Relaxed structures from a DFT study of the aqueous cleavage of the Si-C bond of SiF3-CH3 (a cluster model of a low-k organosilicate) by HF2⁻; 1 further explicit water

They can include metastable forms and fragments. Learned potentials proposed many of the starting structures.

The reactants' complex (1 C, 5 F, 6 H, 1 O and 1 Si atoms, charge -1, singlet), relaxed in B3LYP-D4 in a continuum of water:
14
pbc="F F F"
F 0.374 1.119 -1.192
Si 1.361 0.073 -0.494
F 2.809 0.707 -0.811
F 1.366 -1.265 -1.369
C 1.192 -0.143 1.304
F -1.894 -1.182 -2.557
F -1.28 -0.989 -0.339
O -2.272 1.125 0.887
H 2.048 -0.728 1.677
H 0.258 -0.66 1.555
H 1.207 0.843 1.793
H -1.609 -1.092 -1.544
H -1.669 1.852 0.674
H -1.892 0.34 0.416

The products' complex (1 C, 5 F, 6 H, 1 O and 1 Si atoms, charge -1, singlet), relaxed in B3LYP-D4 in a continuum of water:
14
pbc="F F F"
F 0.064 2.535 -2.522
Si -0.131 1.244 -1.548
F -1.432 1.182 -0.571
F -0.973 0.436 -2.746
C -0.677 -1.907 0.808
F 0.727 2.05 -0.326
F 0.999 0.071 -1.537
O 1.636 0.81 2.007
H -1.076 -2.792 1.324
H -1.095 -1.853 -0.208
H -0.954 -1 1.364
H 0.419 -1.979 0.748
H 1.174 -0.041 2.016
H 1.319 1.244 1.192

An intermediate (1 C, 5 F, 6 H, 1 O and 1 Si atoms, charge -1, singlet), relaxed in B3LYP-D4 in a continuum of water:
14
pbc="F F F"
F 1.121 -0.184 0.926
Si 1.3 -0.237 -0.825
F 1.129 1.402 -0.807
F 1.65 -0.155 -2.493
C -0.174 -1.361 -0.992
F -2.775 1.297 0.517
F 2.809 -0.845 -0.563
O -0.899 1.079 2.087
H -0.396 -1.63 -2.034
H -1.063 -0.878 -0.555
H 0 -2.285 -0.417
H -0.13 0.626 1.661
H -2.003 1.218 1.141
H -0.57 1.952 2.355

An intermediate (1 C, 5 F, 6 H, 1 O and 1 Si atoms, charge -1, singlet), relaxed in B3LYP-D4 in a continuum of water:
14
pbc="F F F"
F -2.197 -1.076 0.202
Si -0.865 -0.025 0.407
F -1.776 1.163 1.229
F -0.529 -0.777 1.905
C -1.07 0.779 -1.307
F 0.249 -1.315 -0.3
F 0.66 0.959 0.747
O 2.475 -0.595 0.342
H -2.088 1.189 -1.415
H -0.364 1.608 -1.476
H -0.926 0.05 -2.121
H 1.914 0.22 0.642
H 1.671 -1.153 0.011
H 2.847 -1.026 1.134
